Relaxed crystal structures

InGaAs2 (I-42d), relaxed in HSE06:
{"group": "I-42d", "cell": {"a": 5.903, "c": 11.724}, "sites": [["Ga", "4a", 0, 0, 0], ["In", "4b", 0, 0, 0.5], ["As", "8d", 0.2257, 0.25, 0.125]]}

InGaSb2 (I-42d), relaxed in HSE06:
{"group": "I-42d", "cell": {"a": 6.349, "c": 12.626}, "sites": [["Ga", "4a", 0, 0, 0], ["In", "4b", 0, 0, 0.5], ["Sb", "8d", 0.2283, 0.25, 0.125]]}

InGaSb2 (Pna21), relaxed in HSE06:
{"group": "Pna2_1", "cell": {"a": 7.726, "b": 8.953, "c": 7.36}, "sites": [["Ga", "4a", 0.0796, 0.1259, 0], ["In", "4a", 0.4139, 0.1241, 0.5006], ["Sb", "4a", 0.0731, 0.115, 0.3629], ["Sb", "4a", 0.4062, 0.1349, 0.8856]]}

InGa3Sb4 (Pmn21), relaxed in HSE06:
{"group": "Pmn2_1", "cell": {"a": 8.8, "b": 7.61, "c": 7.246}, "sites": [["In", "2a", 0, 0.8346, 0], ["Ga", "2a", 0, 0.1718, 0.4991], ["Ga", "4b", 0.2509, 0.3351, -0.0014], ["Sb", "2a", 0, 0.8377, 0.3901], ["Sb", "2a", 0, 0.1828, 0.8674], ["Sb", "4b", 0.2402, 0.3394, 0.3671]]}

InGa4Sb5 (Cmc21), relaxed in HSE06:
{"group": "Cmc2_1", "cell": {"a": 21.94, "b": 7.59, "c": 7.219}, "sites": [["In", "4a", 0, 0.3301, -0.002], ["Ga", "8b", 0.2027, 0.3336, -0.0047], ["Ga", "8b", 0.3969, 0.3363, -0.0032], ["Sb", "4a", 0, 0.3147, 0.3873], ["Sb", "8b", 0.1998, 0.3365, 0.3675], ["Sb", "8b", 0.394, 0.3374, 0.3661]]}

InGa3Sb3As (P63mc), relaxed in HSE06:
{"group": "P6_3mc", "cell": {"a": 8.63, "c": 7.135}, "sites": [["In", "2b", "1/3", "2/3", 0.018], ["Ga", "6c", 0.8283, 0.1717, -0.0094], ["As", "2b", "1/3", "2/3", 0.3889], ["Sb", "6c", 0.837, 0.163, 0.3638]]}

InGa3Sb3As (Pmn21), relaxed in HSE06:
{"group": "Pmn2_1", "cell": {"a": 8.629, "b": 7.485, "c": 7.111}, "sites": [["In", "2a", 0, 0.8533, -0.005], ["Ga", "2a", 0, 0.1771, 0.5188], ["Ga", "4b", 0.2396, 0.3295, -0.007], ["Sb", "2a", 0, 0.8434, 0.3917], ["As", "2a", 0, 0.1854, 0.8684], ["Sb", "4b", 0.2413, 0.3376, 0.3678]]}

InGa4Sb5 (I-4), relaxed in HSE06:
{"group": "I-4", "cell": {"a": 9.827, "c": 6.222}, "sites": [["In", "2a", 0, 0, 0], ["Ga", "8g", 0.1967, 0.4002, -0.0007], ["Sb", "2c", 0, 0.5, 0.25], ["Sb", "8g", 0.2076, 0.8953, 0.2638]]}

InGa4Sb5 (Imm2), relaxed in HSE06:
{"group": "Imm2", "cell": {"a": 22, "b": 4.394, "c": 6.224}, "sites": [["In", "2a", 0, 0, -0.012], ["Ga", "4c", 0.2025, 0, -0.0139], ["Ga", "4c", 0.3971, 0, -0.0117], ["Sb", "2b", 0, 0.5, 0.2641], ["Sb", "4c", 0.2, 0.5, 0.2318], ["Sb", "4c", 0.3945, 0.5, 0.2312]]}
